Relaxed structures from a DFT study of a free-standing (001) film of 6 cation layers cut from brookite (Pbca) TiO2; indexed on a 9.2 × 5.4 × 5.1 Å cell, in-plane lattice relaxed, with areas as cut, bare

They can include metastable forms, forms that only their symmetry keeps from distorting, and reference structures, such as a clean host or a free molecule. Many lattices were held, and may come from another functional. Learned potentials proposed many of the starting structures, and made any amorphous part.

A film (48 O and 24 Ti atoms), relaxed in r2SCAN+rVV10 with the lattice free:
72
Lattice="5.4554 -0.0019 0 -0.0032 9.2467 0 0 0 29.4" pbc="T T F"
O 0.821 1.796 7.002
O 3.549 2.828 7.002
O 4.979 6.609 7.411
O 2.251 7.259 7.41
Ti 4.67 1.633 7.79
Ti 1.942 2.991 7.79
O 3.852 0.107 8.411
O 1.122 4.517 8.414
Ti 1.056 6.4 8.425
Ti 3.784 7.471 8.424
O 4.862 2.249 9.453
O 2.135 2.375 9.453
O 2.79 6.543 9.732
O 0.061 7.33 9.732
Ti 3.277 1.108 10.432
Ti 0.547 3.522 10.43
O 4.68 4.705 10.546
O 1.953 9.167 10.548
O 4.681 0.126 11.203
O 1.95 4.501 11.203
Ti 3.425 5.775 11.361
Ti 0.696 8.1 11.36
O 3.298 2.104 11.992
O 0.571 2.522 11.989
O 4.831 6.754 12.323
O 2.103 7.12 12.323
Ti 4.939 1.145 12.891
Ti 2.208 3.478 12.889
O 3.546 4.722 13.084
O 0.818 9.151 13.085
O 3.551 0.088 13.765
O 0.822 4.539 13.765
Ti 4.956 5.841 13.97
Ti 2.227 8.029 13.971
O 4.83 2.136 14.528
O 2.102 2.493 14.53
O 3.349 6.757 14.87
O 0.622 7.114 14.872
Ti 3.224 1.221 15.429
Ti 0.495 3.409 15.43
O 4.629 4.711 15.634
O 1.9 9.163 15.634
O 4.633 0.099 16.315
O 1.905 4.528 16.316
Ti 3.243 5.772 16.511
Ti 0.513 8.105 16.509
O 3.348 2.13 17.077
O 0.62 2.496 17.076
O 4.88 6.729 17.41
O 2.153 7.146 17.408
Ti 4.755 1.15 18.039
Ti 2.026 3.475 18.039
O 3.501 4.749 18.197
O 0.771 9.124 18.197
O 3.499 0.083 18.852
O 0.771 4.545 18.854
Ti 4.904 5.729 18.969
Ti 2.174 8.142 18.968
O 5.39 1.92 19.667
O 2.662 2.707 19.668
O 3.316 6.874 19.947
O 0.59 7 19.947
Ti 1.667 1.778 20.976
Ti 4.395 2.849 20.975
O 4.329 4.732 20.986
O 1.6 9.142 20.987
Ti 3.51 6.259 21.609
Ti 0.782 7.616 21.61
O 3.201 1.989 21.989
O 0.473 2.64 21.989
O 1.903 6.421 22.398
O 4.63 7.454 22.398
